Relaxed structures from a DFT study of the aqueous cleavage of the Hf-O bond of Hf(OH)3-OSi(OH)3 (a cluster model of a silicate of Hf) by OH⁻; 3 further explicit waters, hydrolysis

They can include metastable forms and fragments. Learned potentials proposed many of the starting structures.

The reactants' complex (13 H, 1 Hf, 11 O and 1 Si atoms, charge -1, singlet), relaxed in B3LYP-D4 in a continuum of water:
26
pbc="F F F"
O 0.813 -0.716 -2.758
Si 1.546 -1.085 -1.334
O 2.273 -2.53 -1.681
O 2.774 -0.036 -1.004
O 0.5 -1.156 -0.122
Hf -0.919 -0.489 1.225
O -1.14 -2.229 2.247
O 0.689 0.325 2.351
O -2.363 -0.832 -0.296
O -2.303 0.478 2.392
O -0.71 1.579 0.078
O -1.538 0.561 -2.335
O 1.937 1.901 0.7
H -0.055 -0.243 -2.694
H 2.932 -2.853 -1.049
H 2.555 0.714 -0.398
H -0.619 -3.021 2.059
H 0.453 0.76 3.182
H -3.284 -0.65 -0.061
H -2.63 1.383 2.315
H -0.933 1.48 -0.875
H 0.212 1.919 0.128
H -2.214 0.805 -2.983
H -1.983 -0.023 -1.639
H 2.449 2.618 1.102
H 1.561 1.339 1.452

The products' complex (13 H, 1 Hf, 11 O and 1 Si atoms, charge -1, singlet), relaxed in B3LYP-D4 in a continuum of water:
26
pbc="F F F"
O 0.078 -1.545 -2.437
Si -0.483 -2.593 -1.315
O 0.464 -2.602 0.02
O -0.417 -4.063 -2.041
O -2.041 -2.272 -0.914
Hf -0.643 1.386 0.359
O 0.264 -0.331 1.319
O -2.294 0.245 -0.109
O 0.477 0.801 -1.313
O -1.183 2.104 2.196
O -1.331 3.106 -0.541
O 1.392 2.494 0.789
O 2.853 0.316 1.374
H 0.259 -0.622 -2.071
H 0.411 -1.756 0.569
H -0.766 -4.827 -1.561
H -0.027 -0.493 2.228
H -3.043 0.669 -0.552
H 1.405 1.054 -1.419
H -0.635 2.24 2.979
H -2.203 -1.337 -0.59
H -1.226 3.256 -1.49
H 1.367 3.099 1.546
H 2.093 1.818 0.997
H 3.301 -0.082 0.613
H 1.927 -0.064 1.365
